Relaxed structures from a DFT study of CH2CHCCH adsorbed on Co/Si-terminated CoSi2(110)

They can include metastable forms and reference structures, such as a clean host or a free molecule. Learned potentials proposed many of the starting structures, and made any amorphous part.

A slab (C4Co30H4Si60), relaxed in rev-vdW-DF2 with the first 54 atoms held:
98
Lattice="11.3475 0 0 -3.7825 10.6985 0 0 0 25" pbc="T T F"
Co 0 0 6
Si 6.935 0.446 6
Si 9.456 1.337 6
Co 5.043 1.783 6
Si 0.63 2.229 6
Si 3.152 3.12 6
Co -1.261 3.566 6
Si 5.674 4.012 6
Si 8.195 4.904 6
Co 3.783 5.349 6
Si -0.63 5.795 6
Si 1.891 6.687 6
Co -2.522 7.132 6
Si 4.413 7.578 6
Si 6.935 8.47 6
Co 2.522 8.915 6
Si -1.891 9.361 6
Si 0.63 10.253 6
Si 1.261 0.446 7.891
Co 8.195 0.892 7.891
Si 3.783 1.337 7.891
Si 6.304 2.229 7.891
Co 1.891 2.675 7.891
Si 8.826 3.12 7.891
Si 0 4.012 7.891
Co 6.935 4.458 7.891
Si 2.522 4.904 7.891
Si 5.043 5.795 7.891
Co 0.63 6.241 7.891
Si 7.565 6.687 7.891
Si -1.261 7.578 7.891
Co 5.674 8.024 7.891
Si 1.261 8.47 7.891
Si 3.782 9.361 7.891
Co -0.63 9.807 7.891
Si 6.304 10.253 7.891
Co 0 0 9.783
Si 6.935 0.446 9.783
Si 9.456 1.337 9.783
Co 5.043 1.783 9.783
Si 0.63 2.229 9.783
Si 3.152 3.12 9.783
Co -1.261 3.566 9.783
Si 5.674 4.012 9.783
Si 8.195 4.904 9.783
Co 3.783 5.349 9.783
Si -0.63 5.795 9.783
Si 1.891 6.687 9.783
Co -2.522 7.132 9.783
Si 4.413 7.578 9.783
Si 6.935 8.47 9.783
Co 2.522 8.915 9.783
Si -1.891 9.361 9.783
Si 0.63 10.253 9.783
Co 8.208 0.889 11.626
Co 6.944 4.458 11.625
Co 5.682 8.033 11.623
Co -0.662 9.799 11.636
Si 1.24 0.452 11.695
Si 3.78 1.309 11.656
Si 6.307 2.228 11.675
Co 1.898 2.699 11.706
Si 8.827 3.117 11.689
Si -0.027 4.003 11.697
Si 2.581 4.92 11.731
Si 5.05 5.802 11.699
Co 0.651 6.225 11.708
Si 7.569 6.69 11.7
Si -1.27 7.563 11.694
Si 1.242 8.489 11.661
Si 3.782 9.358 11.677
Si 6.316 10.252 11.696
Si 6.906 0.437 13.497
Si 9.405 1.308 13.548
Co 5.03 1.774 13.504
Si 0.553 2.211 13.479
Si 5.694 3.98 13.542
Si -0.704 5.757 13.481
Si 4.425 7.619 13.546
Si 6.887 8.451 13.549
Co 2.507 8.912 13.508
Si -1.9 9.359 13.516
Si 0.633 10.254 13.529
Si 3.148 3.1 13.594
Co 10.034 3.544 13.578
Si 8.14 4.89 13.55
Co 3.904 5.393 13.635
Si 1.897 6.687 13.582
Co 8.809 7.13 13.573
Co 7.546 10.688 13.58
C 2.859 4.286 15.021
C 2.361 5.611 15.086
H 3.324 3.925 15.953
H 1.089 7.9 16.049
C 2.474 6.312 16.374
C 1.806 7.423 16.722
H 3.153 5.85 17.103
H 1.948 7.884 17.7

A slab (C4Co30H4Si60), relaxed in rev-vdW-DF2 with the first 54 atoms held:
98
Lattice="11.3475 0 0 -3.7825 10.6985 0 0 0 25" pbc="T T F"
Co 0 0 6
Si 6.935 0.446 6
Si 9.456 1.337 6
Co 5.043 1.783 6
Si 0.63 2.229 6
Si 3.152 3.12 6
Co -1.261 3.566 6
Si 5.674 4.012 6
Si 8.195 4.904 6
Co 3.783 5.349 6
Si -0.63 5.795 6
Si 1.891 6.687 6
Co -2.522 7.132 6
Si 4.413 7.578 6
Si 6.935 8.47 6
Co 2.522 8.915 6
Si -1.891 9.361 6
Si 0.63 10.253 6
Si 1.261 0.446 7.891
Co 8.195 0.892 7.891
Si 3.783 1.337 7.891
Si 6.304 2.229 7.891
Co 1.891 2.675 7.891
Si 8.826 3.12 7.891
Si 0 4.012 7.891
Co 6.935 4.458 7.891
Si 2.522 4.904 7.891
Si 5.043 5.795 7.891
Co 0.63 6.241 7.891
Si 7.565 6.687 7.891
Si -1.261 7.578 7.891
Co 5.674 8.024 7.891
Si 1.261 8.47 7.891
Si 3.782 9.361 7.891
Co -0.63 9.807 7.891
Si 6.304 10.253 7.891
Co 0 0 9.783
Si 6.935 0.446 9.783
Si 9.456 1.337 9.783
Co 5.043 1.783 9.783
Si 0.63 2.229 9.783
Si 3.152 3.12 9.783
Co -1.261 3.566 9.783
Si 5.674 4.012 9.783
Si 8.195 4.904 9.783
Co 3.783 5.349 9.783
Si -0.63 5.795 9.783
Si 1.891 6.687 9.783
Co -2.522 7.132 9.783
Si 4.413 7.578 9.783
Si 6.935 8.47 9.783
Co 2.522 8.915 9.783
Si -1.891 9.361 9.783
Si 0.63 10.253 9.783
Co 1.878 2.69 11.62
Co 6.902 4.467 11.593
Co 0.703 6.213 11.608
Si 1.238 8.466 11.639
Si 1.261 0.462 11.666
Co 8.2 0.93 11.672
Si 3.763 1.323 11.677
Si 6.266 2.222 11.696
Si 8.825 3.161 11.698
Si -0.013 4.023 11.696
Si 7.591 6.669 11.71
Si -1.224 7.514 11.69
Co 5.675 8.031 11.748
Si 3.783 9.404 11.659
Co -0.677 9.777 11.652
Si 6.298 10.268 11.679
Si 2.6 4.88 11.768
Si 5.005 5.776 11.759
Co 0.052 0.03 13.503
Si 6.85 0.416 13.483
Si 9.544 1.416 13.502
Si 5.758 3.939 13.528
Si 1.941 6.64 13.544
Si 4.309 7.604 13.507
Co 2.459 8.902 13.476
Si 0.598 10.257 13.531
Co 4.973 1.788 13.568
Si 0.604 2.296 13.581
Si 3.022 3.028 13.567
Co -1.284 3.713 13.576
Si 8.032 4.771 13.589
Si -0.346 5.835 13.646
Co -2.365 6.887 13.562
Si 7.086 8.46 13.55
Si -1.889 9.223 13.582
Co 3.823 5.168 13.824
C 5.298 6.956 14.982
C 6.596 7.445 15.03
C 4.753 5.802 15.662
C 3.365 5.588 15.832
H 2.703 6.451 15.943
H 7.264 7.206 15.87
H 5.461 5.111 16.136
H 3.041 4.705 16.384

A slab (C4Co30H4Si60), relaxed in rev-vdW-DF2 with the first 54 atoms held:
98
Lattice="11.3475 0 0 -3.7825 10.6985 0 0 0 25" pbc="T T F"
Co 0 0 6
Si 6.935 0.446 6
Si 9.456 1.337 6
Co 5.043 1.783 6
Si 0.63 2.229 6
Si 3.152 3.12 6
Co -1.261 3.566 6
Si 5.674 4.012 6
Si 8.195 4.904 6
Co 3.783 5.349 6
Si -0.63 5.795 6
Si 1.891 6.687 6
Co -2.522 7.132 6
Si 4.413 7.578 6
Si 6.935 8.47 6
Co 2.522 8.915 6
Si -1.891 9.361 6
Si 0.63 10.253 6
Si 1.261 0.446 7.891
Co 8.195 0.892 7.891
Si 3.783 1.337 7.891
Si 6.304 2.229 7.891
Co 1.891 2.675 7.891
Si 8.826 3.12 7.891
Si 0 4.012 7.891
Co 6.935 4.458 7.891
Si 2.522 4.904 7.891
Si 5.043 5.795 7.891
Co 0.63 6.241 7.891
Si 7.565 6.687 7.891
Si -1.261 7.578 7.891
Co 5.674 8.024 7.891
Si 1.261 8.47 7.891
Si 3.782 9.361 7.891
Co -0.63 9.807 7.891
Si 6.304 10.253 7.891
Co 0 0 9.783
Si 6.935 0.446 9.783
Si 9.456 1.337 9.783
Co 5.043 1.783 9.783
Si 0.63 2.229 9.783
Si 3.152 3.12 9.783
Co -1.261 3.566 9.783
Si 5.674 4.012 9.783
Si 8.195 4.904 9.783
Co 3.783 5.349 9.783
Si -0.63 5.795 9.783
Si 1.891 6.687 9.783
Co -2.522 7.132 9.783
Si 4.413 7.578 9.783
Si 6.935 8.47 9.783
Co 2.522 8.915 9.783
Si -1.891 9.361 9.783
Si 0.63 10.253 9.783
Co 8.207 0.876 11.62
Si 5.065 5.799 11.64
Co 5.6 8.052 11.609
Co -0.599 9.798 11.594
Si 1.26 0.406 11.698
Si 3.82 1.345 11.696
Si 6.323 2.243 11.677
Co 1.886 2.636 11.672
Si 8.825 3.105 11.665
Si 0.006 3.997 11.679
Co 6.98 4.488 11.652
Si 2.521 4.862 11.659
Co 0.628 6.234 11.747
Si 7.528 6.751 11.69
Si -1.287 7.596 11.709
Si 6.316 10.242 11.696
Si 1.298 8.489 11.757
Si 3.703 9.385 11.769
Si 0.541 2.152 13.502
Si 3.236 3.152 13.483
Co 10.034 3.536 13.502
Si 5.705 4.01 13.531
Co 3.843 5.364 13.478
Si -0.782 5.803 13.548
Si 1.993 6.664 13.507
Si 4.363 7.626 13.546
Si 0.545 10.329 13.526
Si 7.063 0.539 13.568
Si 9.481 1.271 13.581
Co 5.112 1.78 13.567
Si 8.192 5.041 13.582
Co 8.672 7.377 13.563
Si 6.653 8.431 13.643
Si -1.73 9.495 13.588
Co 7.587 10.554 13.577
Co 2.478 9.097 13.824
C -0.298 6.822 15.026
C 0.999 7.314 14.979
C 1.543 8.468 15.661
C 2.93 8.683 15.833
H -0.971 7.062 15.862
H 3.594 7.822 15.946
H 0.833 9.158 16.134
H 3.252 9.568 16.386

A slab (C4Co30H4Si60), relaxed in rev-vdW-DF2 with the first 54 atoms held:
98
Lattice="11.3475 0 0 -3.7825 10.6985 0 0 0 25" pbc="T T F"
Co 0 0 6
Si 6.935 0.446 6
Si 9.456 1.337 6
Co 5.043 1.783 6
Si 0.63 2.229 6
Si 3.152 3.12 6
Co -1.261 3.566 6
Si 5.674 4.012 6
Si 8.195 4.904 6
Co 3.783 5.349 6
Si -0.63 5.795 6
Si 1.891 6.687 6
Co -2.522 7.132 6
Si 4.413 7.578 6
Si 6.935 8.47 6
Co 2.522 8.915 6
Si -1.891 9.361 6
Si 0.63 10.253 6
Si 1.261 0.446 7.891
Co 8.195 0.892 7.891
Si 3.783 1.337 7.891
Si 6.304 2.229 7.891
Co 1.891 2.675 7.891
Si 8.826 3.12 7.891
Si 0 4.012 7.891
Co 6.935 4.458 7.891
Si 2.522 4.904 7.891
Si 5.043 5.795 7.891
Co 0.63 6.241 7.891
Si 7.565 6.687 7.891
Si -1.261 7.578 7.891
Co 5.674 8.024 7.891
Si 1.261 8.47 7.891
Si 3.782 9.361 7.891
Co -0.63 9.807 7.891
Si 6.304 10.253 7.891
Co 0 0 9.783
Si 6.935 0.446 9.783
Si 9.456 1.337 9.783
Co 5.043 1.783 9.783
Si 0.63 2.229 9.783
Si 3.152 3.12 9.783
Co -1.261 3.566 9.783
Si 5.674 4.012 9.783
Si 8.195 4.904 9.783
Co 3.783 5.349 9.783
Si -0.63 5.795 9.783
Si 1.891 6.687 9.783
Co -2.522 7.132 9.783
Si 4.413 7.578 9.783
Si 6.935 8.47 9.783
Co 2.522 8.915 9.783
Si -1.891 9.361 9.783
Si 0.63 10.253 9.783
Co 8.164 0.88 11.636
Co 1.904 2.673 11.627
Co 0.639 6.239 11.618
Co -0.62 9.816 11.632
Si 1.26 0.444 11.674
Si 3.794 1.34 11.696
Si 6.284 2.235 11.695
Si 8.823 3.092 11.661
Si 0.002 4.011 11.678
Co 6.94 4.48 11.712
Si 2.522 4.903 11.69
Si 5.015 5.787 11.698
Si 7.624 6.705 11.731
Si -1.253 7.581 11.699
Co 5.697 8.006 11.703
Si 1.266 8.468 11.698
Si 3.775 9.344 11.694
Si 6.285 10.271 11.656
Si 6.925 0.443 13.518
Si 9.461 1.331 13.528
Si 0.603 2.213 13.495
Si 3.103 3.093 13.547
Co 10.076 3.555 13.507
Si 5.591 4 13.479
Si -0.599 5.769 13.546
Si 4.346 7.543 13.481
Si -1.894 9.399 13.54
Si 0.6 10.239 13.539
Co 7.549 10.691 13.506
Co 5.027 1.777 13.581
Si 8.205 4.902 13.584
Co 3.727 5.333 13.58
Si 1.822 6.669 13.558
Co -2.399 7.175 13.635
Si 6.916 8.476 13.594
Co 2.506 8.906 13.571
C 7.437 7.373 15.022
C 7.892 6.033 15.088
H 8.377 3.46 16.049
H 7.567 7.948 15.953
C 8.428 5.566 16.376
C 8.626 4.284 16.723
H 8.657 6.355 17.105
H 9.031 4.02 17.699

A slab (C4Co30H4Si60), relaxed in rev-vdW-DF2 with the first 54 atoms held:
98
Lattice="11.3475 0 0 -3.7825 10.6985 0 0 0 25" pbc="T T F"
Co 0 0 6
Si 6.935 0.446 6
Si 9.456 1.337 6
Co 5.043 1.783 6
Si 0.63 2.229 6
Si 3.152 3.12 6
Co -1.261 3.566 6
Si 5.674 4.012 6
Si 8.195 4.904 6
Co 3.783 5.349 6
Si -0.63 5.795 6
Si 1.891 6.687 6
Co -2.522 7.132 6
Si 4.413 7.578 6
Si 6.935 8.47 6
Co 2.522 8.915 6
Si -1.891 9.361 6
Si 0.63 10.253 6
Si 1.261 0.446 7.891
Co 8.195 0.892 7.891
Si 3.783 1.337 7.891
Si 6.304 2.229 7.891
Co 1.891 2.675 7.891
Si 8.826 3.12 7.891
Si 0 4.012 7.891
Co 6.935 4.458 7.891
Si 2.522 4.904 7.891
Si 5.043 5.795 7.891
Co 0.63 6.241 7.891
Si 7.565 6.687 7.891
Si -1.261 7.578 7.891
Co 5.674 8.024 7.891
Si 1.261 8.47 7.891
Si 3.782 9.361 7.891
Co -0.63 9.807 7.891
Si 6.304 10.253 7.891
Co 0 0 9.783
Si 6.935 0.446 9.783
Si 9.456 1.337 9.783
Co 5.043 1.783 9.783
Si 0.63 2.229 9.783
Si 3.152 3.12 9.783
Co -1.261 3.566 9.783
Si 5.674 4.012 9.783
Si 8.195 4.904 9.783
Co 3.783 5.349 9.783
Si -0.63 5.795 9.783
Si 1.891 6.687 9.783
Co -2.522 7.132 9.783
Si 4.413 7.578 9.783
Si 6.935 8.47 9.783
Co 2.522 8.915 9.783
Si -1.891 9.361 9.783
Si 0.63 10.253 9.783
Co 8.22 0.908 11.596
Co 6.955 4.428 11.627
Si 5.084 5.791 11.627
Co 5.631 8.021 11.623
Co -0.628 9.811 11.593
Si 1.273 0.413 11.66
Si 3.8 1.321 11.689
Si 6.323 2.202 11.687
Co 1.889 2.68 11.724
Si 8.868 3.128 11.748
Si -0.006 4.001 11.715
Si 2.543 4.923 11.719
Si 7.526 6.685 11.654
Si -1.283 7.619 11.665
Si 1.265 8.49 11.721
Si 3.781 9.398 11.679
Si 6.301 10.244 11.671
Co 0.651 6.252 11.761
Si -0.79 5.833 13.421
Si 0.626 2.151 13.54
Si 3.347 3.132 13.452
Co 3.944 5.364 13.48
Co 8.708 7.168 13.492
Co 2.506 9.162 13.539
Si -1.886 9.366 13.537
Co 7.568 10.662 13.502
Si 7.187 0.568 13.644
Si 9.47 1.31 13.569
Co 5.136 1.631 13.564
Si 5.751 3.911 13.575
Si 8.141 4.928 13.575
Si 2.036 6.797 13.603
Si 4.378 7.691 13.611
Si 6.807 8.461 13.566
Si 0.442 10.187 13.59
Co 10.034 3.58 13.72
C 0.321 3.26 15.028
C -0.218 4.526 14.971
C -0.012 5.88 15.333
C 1.369 6.456 15.43
H -0.844 6.423 15.795
H 2.088 5.762 15.895
H 0.395 2.796 16.024
H 1.382 7.403 15.988
